Relaxed structures: Im-3m W(110) on Pnma YAlO3(001)

11 cells of W(110) on 2 of YAlO3(001), with [1-13] along [100]; the film is strained by +1.3% and −0.7% in the plane and −0.1% along its normal. The learned potential PET-MAD placed the film on the substrate, for up to three pairs of terminations. DFT then relaxed up to 6 Å on each side of the interface, with the rest of the substrate held and the rest of the film rigid, and the same atoms of each slab alone.

The interface (Al28O84W66Y28), relaxed in r2SCAN+rVV10:
206
Lattice="5.3082 0 0 0 14.7174 0 0 0 44.8" pbc="T T F"
O 1.717 0.129 7.263
O 1.718 3.551 7.261
O 1.717 7.488 7.263
O 1.718 10.91 7.261
O 0.017 5.519 7.803
O 0.017 12.878 7.803
Y 2.765 1.843 8.099
Y 2.428 5.521 8.069
Y 2.765 9.202 8.099
Y 2.428 12.88 8.069
Al 0.158 3.725 8.225
Al 0.158 7.313 8.226
Al 0.158 11.084 8.225
Al 0.158 14.672 8.226
O 5.098 1.84 8.296
O 5.098 9.199 8.296
O 3.788 3.954 9.188
O 3.788 7.083 9.19
O 3.788 11.312 9.188
O 3.788 14.441 9.19
O 1.081 3.957 9.779
O 1.083 7.078 9.777
O 1.081 11.316 9.779
O 1.083 14.437 9.777
O 2.512 1.839 10.31
O 2.512 9.198 10.31
Al 2.664 0.001 10.743
Al 2.664 3.677 10.743
Y 5.016 5.519 10.656
Al 2.664 7.36 10.743
Al 2.664 11.036 10.743
Y 5.016 12.877 10.656
Y 0.253 1.839 10.797
Y 0.253 9.198 10.797
O 2.791 5.518 11.168
O 2.791 12.877 11.168
O 4.205 0.337 11.814
O 4.205 3.342 11.814
O 4.205 7.696 11.814
O 4.205 10.7 11.814
O 1.565 0.328 12.285
O 1.565 3.35 12.285
O 1.565 7.687 12.285
O 1.565 10.709 12.285
O 0.111 5.519 12.9
O 0.111 12.878 12.9
Al 0 0 13.329
Y 2.93 1.84 13.268
Al 0 3.679 13.329
Al 0 7.359 13.329
Y 2.93 9.198 13.268
Al 0 11.038 13.329
Y 2.378 5.519 13.39
Y 2.378 12.878 13.39
O 5.197 1.84 13.759
O 5.197 9.198 13.759
O 3.752 4.001 14.396
O 3.752 7.037 14.396
O 3.752 11.36 14.396
O 3.752 14.395 14.396
O 1.098 4.001 14.847
O 1.098 7.037 14.847
O 1.098 11.36 14.847
O 1.098 14.395 14.847
O 2.543 1.84 15.484
O 2.543 9.198 15.484
Al 2.654 0 15.913
Al 2.654 3.679 15.913
Y 5.032 5.519 15.852
Al 2.654 7.359 15.913
Al 2.654 11.038 15.913
Y 5.032 12.878 15.852
Y 0.276 1.84 15.974
Y 0.276 9.198 15.974
O 2.765 5.519 16.343
O 2.765 12.878 16.343
O 4.21 0.322 16.98
O 4.21 3.357 16.98
O 4.21 7.681 16.98
O 4.21 10.716 16.98
O 1.556 0.322 17.431
O 1.556 3.357 17.431
O 1.556 7.681 17.431
O 1.556 10.716 17.431
O 0.111 5.519 18.068
O 0.111 12.878 18.068
Y 2.93 1.84 18.436
Y 2.93 9.198 18.436
Al 0 0 18.497
Al 0 3.679 18.497
Al 0 7.359 18.497
Al 0 11.038 18.497
Y 2.378 5.519 18.558
Y 2.378 12.878 18.558
O 5.197 1.84 18.927
O 5.197 9.198 18.927
O 3.742 7.03 19.54
O 3.733 11.368 19.506
O 3.751 3.974 19.569
O 3.751 14.419 19.561
O 1.084 3.973 20.034
O 1.096 7.03 20.023
O 1.115 11.369 20.008
O 1.096 14.426 20.032
O 2.526 1.84 20.685
O 2.543 9.189 20.677
Y 5.024 5.515 21.023
Y 5.034 12.877 20.982
Al 2.651 0.008 21.09
Y 0.258 1.859 21.128
Al 2.646 3.665 21.094
Al 2.667 7.34 21.074
Al 2.68 11.045 21.051
Y 0.286 9.15 21.187
O 2.751 5.479 21.462
O 2.775 12.908 21.481
O 4.305 10.831 21.956
O 4.227 7.553 22.087
O 4.207 0.336 22.154
O 4.189 3.341 22.197
O 1.609 7.587 22.646
O 1.662 10.776 22.641
O 1.557 0.328 22.688
O 1.526 3.367 22.679
O 0.204 12.894 23.241
O 0.116 5.503 23.262
Al 0.023 11.016 23.481
Al 5.281 7.363 23.647
Al 5.274 14.712 23.62
Y 2.887 1.845 23.68
Al 5.253 3.686 23.715
Y 2.365 5.542 23.677
Y 2.91 9.185 23.732
O 5.231 9.196 23.708
Y 2.489 12.839 23.723
O 5.176 1.816 24.188
O 3.843 11.219 24.471
O 3.664 4.017 24.749
O 3.758 7.14 24.738
O 3.755 14.404 24.714
W 0.167 1.729 26.347
W 4.24 10.986 26.413
W 2.479 0.384 26.478
W 3.027 3.045 26.546
W 3.535 5.705 26.502
W 4.812 13.703 26.521
W 0.644 4.382 26.596
W 1.062 7.01 26.63
W 3.852 8.339 26.605
W 1.344 9.649 26.579
W 1.755 12.301 26.689
W 3.898 0.998 28.684
W 1.493 2.317 28.731
W 4.403 3.659 28.725
W 2.003 4.99 28.746
W 3.389 13.027 28.71
W 0.975 14.406 28.694
W 4.863 6.337 28.757
W 2.453 7.673 28.754
W 0.006 9.031 28.76
W 2.887 10.349 28.751
W 0.45 11.698 28.762
W 2.443 0.319 30.95
W 0.033 1.659 30.952
W 2.932 2.989 30.956
W 0.521 4.333 30.973
W 3.419 5.666 30.973
W 1.001 7.008 30.978
W 3.888 8.349 30.985
W 1.462 9.689 30.97
W 4.347 11.028 30.983
W 1.94 12.375 30.966
W 4.843 13.71 30.951
W 3.887 0.99 33.198
W 1.474 2.328 33.198
W 4.37 3.666 33.198
W 1.957 5.004 33.198
W 4.852 6.342 33.198
W 2.439 7.68 33.198
W 0.027 9.018 33.198
W 2.922 10.356 33.198
W 0.509 11.694 33.198
W 3.404 13.032 33.198
W 0.992 14.37 33.198
W 2.443 0.322 35.421
W 0.03 1.659 35.421
W 2.926 2.997 35.421
W 0.513 4.335 35.421
W 3.408 5.673 35.421
W 0.995 7.011 35.421
W 3.891 8.349 35.421
W 1.478 9.687 35.421
W 4.373 11.025 35.421
W 1.96 12.363 35.421
W 4.856 13.701 35.421
W 3.896 0.99 37.567
W 1.483 2.328 37.567
W 4.378 3.666 37.567
W 1.965 5.004 37.567
W 4.861 6.342 37.567
W 2.448 7.68 37.567
W 0.035 9.018 37.567
W 2.93 10.355 37.567
W 0.518 11.693 37.567
W 3.413 13.031 37.567
W 1 14.369 37.567

The strained slab of Im-3m W(110) alone (W66), relaxed in r2SCAN+rVV10:
66
Lattice="5.3082 0 0 0 14.7174 0 0 0 24" pbc="T T F"
W 2.437 0.307 6.493
W 0.024 1.645 6.493
W 2.919 2.983 6.493
W 0.506 4.321 6.493
W 3.402 5.659 6.493
W 0.989 6.997 6.493
W 3.884 8.335 6.493
W 1.471 9.673 6.493
W 4.367 11.011 6.493
W 1.954 12.349 6.493
W 4.849 13.687 6.493
W 3.883 0.975 8.645
W 1.47 2.313 8.645
W 4.365 3.651 8.645
W 1.953 4.989 8.645
W 4.848 6.327 8.645
W 2.435 7.665 8.645
W 0.022 9.003 8.645
W 2.918 10.341 8.645
W 0.505 11.679 8.645
W 3.4 13.017 8.645
W 0.988 14.355 8.645
W 2.434 0.306 10.887
W 0.022 1.644 10.887
W 2.917 2.982 10.887
W 0.504 4.32 10.887
W 3.4 5.658 10.887
W 0.987 6.996 10.887
W 3.882 8.334 10.886
W 1.469 9.672 10.887
W 4.365 11.01 10.887
W 1.952 12.348 10.887
W 4.847 13.685 10.887
W 3.881 0.975 13.117
W 1.468 2.313 13.117
W 4.364 3.651 13.117
W 1.951 4.989 13.117
W 4.846 6.327 13.117
W 2.434 7.665 13.117
W 0.021 9.003 13.117
W 2.916 10.341 13.117
W 0.503 11.679 13.117
W 3.399 13.017 13.117
W 0.986 14.355 13.117
W 2.437 0.306 15.341
W 0.025 1.644 15.341
W 2.92 2.982 15.341
W 0.507 4.32 15.341
W 3.402 5.658 15.341
W 0.99 6.996 15.341
W 3.885 8.334 15.341
W 1.472 9.672 15.341
W 4.368 11.01 15.341
W 1.955 12.348 15.341
W 4.85 13.686 15.341
W 3.89 0.975 17.486
W 1.477 2.313 17.486
W 4.373 3.651 17.486
W 1.96 4.989 17.486
W 4.855 6.327 17.486
W 2.442 7.665 17.486
W 0.029 9.002 17.486
W 2.925 10.34 17.486
W 0.512 11.678 17.486
W 3.408 13.016 17.486
W 0.995 14.354 17.486

The interface (Al28O84W66Y28), relaxed in r2SCAN+rVV10:
206
Lattice="5.3082 0 0 0 14.7174 0 0 0 44.8" pbc="T T F"
O 3.392 0.106 7.183
O 3.392 7.465 7.183
O 1.704 3.605 7.271
O 1.704 10.964 7.271
O 0.145 5.619 7.783
O 0.145 12.978 7.783
Y 2.457 5.644 8.111
Y 2.457 13.003 8.111
Y 2.761 1.975 8.169
Al 4.95 7.308 8.211
Y 2.761 9.334 8.169
Al 4.95 14.667 8.211
Al 0.192 3.791 8.255
Al 0.192 11.149 8.255
O 5.194 1.831 8.377
O 5.194 9.19 8.377
O 3.8 3.99 9.14
O 3.8 11.349 9.14
O 3.868 6.945 9.566
O 1.193 7.127 9.597
O 3.868 14.304 9.566
O 1.193 14.486 9.597
O 1.087 3.94 9.837
O 1.087 11.298 9.837
O 2.57 1.857 10.397
O 2.57 9.215 10.397
Y 0.251 1.824 10.825
Al 2.662 3.687 10.838
Y 5.096 5.529 10.773
Al 2.661 7.352 10.844
Y 0.251 9.183 10.825
Al 2.662 11.046 10.838
Y 5.096 12.888 10.773
Al 2.661 14.711 10.844
O 2.75 5.495 11.286
O 2.75 12.854 11.286
O 4.232 3.365 11.865
O 4.232 10.724 11.865
O 4.185 0.361 11.964
O 4.185 7.72 11.964
O 1.52 0.319 12.309
O 1.52 7.678 12.309
O 1.568 3.343 12.373
O 1.568 10.701 12.373
O 0.111 5.519 12.991
O 0.111 12.878 12.991
Al 0 0 13.42
Y 2.93 1.84 13.359
Al 0 3.679 13.42
Al 0 7.359 13.42
Y 2.93 9.198 13.359
Al 0 11.038 13.42
Y 2.378 5.519 13.481
Y 2.378 12.878 13.481
O 5.197 1.84 13.849
O 5.197 9.198 13.849
O 3.752 4.001 14.486
O 3.752 7.037 14.486
O 3.752 11.36 14.486
O 3.752 14.395 14.486
O 1.098 4.001 14.938
O 1.098 7.037 14.938
O 1.098 11.36 14.938
O 1.098 14.395 14.938
O 2.543 1.84 15.575
O 2.543 9.198 15.575
Y 5.032 5.519 15.943
Y 5.032 12.878 15.943
Al 2.654 0 16.004
Al 2.654 3.679 16.004
Al 2.654 7.359 16.004
Al 2.654 11.038 16.004
Y 0.276 1.84 16.065
Y 0.276 9.198 16.065
O 2.765 5.519 16.433
O 2.765 12.878 16.433
O 4.21 0.322 17.07
O 4.21 3.357 17.07
O 4.21 7.681 17.07
O 4.21 10.716 17.07
O 1.556 0.322 17.522
O 1.556 3.357 17.522
O 1.556 7.681 17.522
O 1.556 10.716 17.522
O 0.111 5.519 18.159
O 0.111 12.878 18.159
Y 2.93 1.84 18.527
Y 2.93 9.198 18.527
Al 0 0 18.588
Al 0 3.679 18.588
Y 2.378 5.519 18.649
Al 0 7.359 18.588
Al 0 11.038 18.588
Y 2.378 12.878 18.649
O 5.197 1.84 19.017
O 5.197 9.198 19.017
O 3.738 4.002 19.633
O 3.756 11.356 19.648
O 3.741 14.398 19.643
O 3.777 7.062 19.691
O 1.087 3.995 20.122
O 1.101 7.037 20.067
O 1.086 11.329 20.127
O 1.095 14.391 20.113
O 2.561 9.214 20.726
O 2.548 1.847 20.803
Y 5.04 5.521 21.139
Y 5.03 12.868 21.111
Al 2.66 3.716 21.159
Al 2.632 7.375 21.161
Y 0.233 9.189 21.193
Al 2.655 11.017 21.173
Al 2.651 14.695 21.162
Y 0.255 1.868 21.315
O 2.742 5.561 21.565
O 2.757 12.832 21.567
O 4.209 0.168 22.22
O 4.218 3.51 22.201
O 4.22 10.698 22.234
O 4.12 7.669 22.421
O 1.466 7.793 22.518
O 1.63 0.245 22.715
O 1.603 3.462 22.742
O 1.572 10.733 22.786
O 0.125 5.571 23.384
O 0.139 12.841 23.373
Al 0.052 0.012 23.694
Y 2.918 1.882 23.716
Al 0.167 7.407 23.72
Al 5.275 10.996 23.729
O 5.189 1.835 23.763
Al 0.022 3.685 23.811
Y 2.5 5.422 23.828
Y 2.863 9.168 23.785
Y 2.483 12.874 23.793
O 5.22 9.177 24.276
O 3.712 11.245 24.767
O 3.773 3.812 24.852
O 1.626 7.202 24.906
O 1.007 14.546 25.262
W 0.044 9.21 26.531
W 4.388 14.565 26.549
W 0.636 6.425 26.593
W 2.984 7.805 26.595
W 2.446 10.564 26.583
W 4.777 11.854 26.561
W 1.557 1.237 26.69
W 3.956 2.47 26.66
W 1.122 3.829 26.71
W 3.607 5.13 26.685
W 1.877 13.235 26.73
W 2.973 0.495 28.844
W 0.092 1.81 28.842
W 4.941 4.508 28.846
W 2.039 5.855 28.822
W 4.447 7.191 28.803
W 1.527 8.525 28.766
W 3.937 9.852 28.768
W 1.018 11.184 28.798
W 3.447 12.533 28.809
W 0.538 13.859 28.83
W 2.538 3.169 28.862
W 0.577 6.521 31.042
W 2.984 7.86 31.038
W 0.087 9.191 31.036
W 2.497 10.522 31.031
W 4.901 11.857 31.041
W 1.534 1.156 31.058
W 3.961 2.502 31.069
W 1.067 3.84 31.069
W 3.479 5.184 31.063
W 2.004 13.195 31.056
W 4.423 14.533 31.066
W 2.985 0.492 33.282
W 0.09 1.831 33.282
W 2.503 3.168 33.282
W 4.916 4.506 33.282
W 2.02 5.844 33.282
W 4.433 7.182 33.282
W 1.538 8.52 33.282
W 3.95 9.858 33.282
W 1.055 11.196 33.282
W 3.468 12.534 33.282
W 0.573 13.872 33.282
W 1.542 1.161 35.505
W 3.954 2.499 35.505
W 1.059 3.837 35.505
W 3.472 5.175 35.505
W 0.576 6.513 35.505
W 2.989 7.851 35.505
W 0.094 9.189 35.505
W 2.507 10.527 35.505
W 4.919 11.865 35.505
W 2.024 13.203 35.505
W 4.437 14.541 35.505
W 2.994 0.493 37.651
W 0.099 1.831 37.651
W 2.511 3.169 37.651
W 4.924 4.507 37.651
W 2.029 5.845 37.651
W 4.442 7.183 37.651
W 1.546 8.521 37.651
W 3.959 9.859 37.651
W 1.064 11.197 37.651
W 3.477 12.534 37.651
W 0.581 13.872 37.651
